Relaxed structures from a DFT study of the aqueous equilibrium [WO(OH)3(H2O)2] + Cl⁻ + H⁺ ⇌ [WOCl(OH)2(H2O)2] + H2O

They can include metastable forms and fragments. Learned potentials proposed many of the starting structures.

A dissolved species (1 Cl, 6 H, 5 O and 1 W atoms, doublet), relaxed in B3LYP-D4 in a continuum of water:
13
pbc="F F F"
W -0.121 0.241 0.783
Cl -2.318 -0.796 0.594
O -0.384 0.026 -1.563
O 0.821 -1.699 0.399
O -0.898 2.01 0.563
O 0.075 0.102 2.486
O 1.576 0.963 0.137
H 0.456 -0.004 -2.052
H -0.929 -0.694 -1.921
H 1.672 -1.691 -0.075
H 0.309 -2.447 0.045
H -1.866 2.068 0.61
H 1.606 1.923 -0.006

A dissolved species (1 Cl, 4 H, 4 O and 1 W atoms, doublet), relaxed in B3LYP-D4 in a continuum of water:
10
pbc="F F F"
W -0.016 -0.463 -0.104
Cl -1.548 0.06 -1.863
O 0.624 0.273 1.574
O 0.941 -1.798 -0.588
O -1.48 -1.223 0.919
O 1.087 1.213 -0.842
H 0.179 -0.054 2.375
H -2.265 -1.508 0.424
H 1.583 1.793 -0.236
H 0.895 1.706 -1.659

A dissolved species (1 Cl, 6 H, 5 O and 1 W atoms, doublet), relaxed in B3LYP-D4 in a continuum of water:
13
pbc="F F F"
W -0.241 0.293 0.81
Cl -2.413 -0.804 0.706
O -0.59 0.101 -1.526
O 0.658 -1.659 0.366
O -1.111 2.026 0.661
O 0.046 0.134 2.498
O 1.378 1.149 0.112
H 0.222 0.144 -2.058
H -1.1 -0.65 -1.874
H 1.443 -1.686 -0.209
H 0.086 -2.397 0.091
H -0.508 2.775 0.525
H 2.13 0.573 -0.1

A dissolved species with 12 outer waters (1 Cl, 30 H, 17 O and 1 W atoms, doublet), relaxed in B3LYP-D4 in a continuum of water:
49
pbc="F F F"
W -0.763 -1.315 1.454
Cl -2.861 -2.611 1.354
O -1.292 -1.314 -0.888
O 0.303 -3.01 0.759
O -1.758 0.37 1.423
O -0.448 -1.569 3.126
O 0.801 -0.328 0.818
H -0.508 -1.093 -1.435
H -1.629 -2.156 -1.232
H 1.257 -2.925 0.436
H -0.164 -3.729 0.243
H -2.744 0.329 1.497
H 0.872 0.645 0.981
O 1.278 -0.449 -1.764
H 1.795 -1.221 -2.039
H 1.217 -0.485 -0.766
O -1.139 -4.855 -0.484
H -2.024 -4.577 -0.191
H -1.162 -4.776 -1.452
O -0.326 1.519 -2.855
H -0.888 1.14 -3.548
H 0.264 0.784 -2.578
O 3.135 1.503 -0.991
H 3.654 2.007 -1.636
H 2.524 0.935 -1.51
O -4.504 1.811 -0.925
H -3.523 1.96 -0.917
H -4.674 1.285 -1.722
O 1.513 2.29 1.129
H 2.12 2.2 0.362
H 0.881 3.018 0.909
O -1.811 2.161 -0.629
H -1.682 1.468 0.068
H -1.284 1.876 -1.414
O -0.399 4.167 0.538
H -0.138 4.819 -0.13
H -0.967 3.512 0.055
O 4.126 -0.572 0.585
H 5.086 -0.658 0.491
H 3.877 0.194 0.019
O 2.118 1.347 3.653
H 2.744 1.958 4.068
H 1.938 1.738 2.767
O -4.521 0.351 1.41
H -4.611 0.82 0.543
H -4.669 -0.587 1.207
O 2.804 -2.891 -0.005
H 2.909 -3.051 -0.955
H 3.275 -2.036 0.172

A dissolved species with 12 outer waters (1 Cl, 30 H, 17 O and 1 W atoms, doublet), relaxed in B3LYP-D4 in a continuum of water:
49
pbc="F F F"
W 1.322 -0.847 2.303
Cl -0.028 -2.53 3.479
O -0.459 -1.096 0.765
O 2.066 -2.361 1.005
O 0.187 0.557 3.097
O 2.668 -0.878 3.373
O 1.837 0.443 0.929
H -0.135 -1.069 -0.183
H -1.017 -1.886 0.833
H 2.5 -2.094 0.143
H 1.502 -3.167 0.778
H -0.48 0.26 3.736
H 1.304 1.268 0.83
O 0.937 1.841 -2.111
H 0.79 0.878 -1.98
H 0.842 2.225 -1.214
O 4.004 0.682 -0.633
H 3.787 1.372 -1.278
H 3.224 0.658 -0.016
O 0.478 -0.903 -1.723
H -0.017 -1.347 -2.429
H 1.385 -1.295 -1.735
O 3.062 -1.71 -1.37
H 3.557 -0.857 -1.244
H 3.654 -2.326 -1.827
O 0.887 3.175 3.152
H 0.615 2.224 3.232
H 0.235 3.671 3.668
O -3.176 1.355 -1.841
H -3.37 0.487 -2.226
H -2.525 1.785 -2.459
O 0.675 -4.454 0.272
H 0.634 -4.449 -0.697
H -0.265 -4.415 0.575
O -1.835 -4.335 1.379
H -1.59 -3.793 2.151
H -2.524 -3.823 0.925
O 0.315 2.747 0.476
H -0.569 2.306 0.555
H 0.511 3.095 1.375
O -1.343 2.626 -3.36
H -1.289 2.349 -4.287
H -0.479 2.35 -2.953
O -1.999 1.301 0.665
H -2.427 1.277 -0.222
H -1.544 0.439 0.752
O -5.383 2.898 -1.191
H -4.617 2.347 -1.475
H -5.909 3.02 -1.995
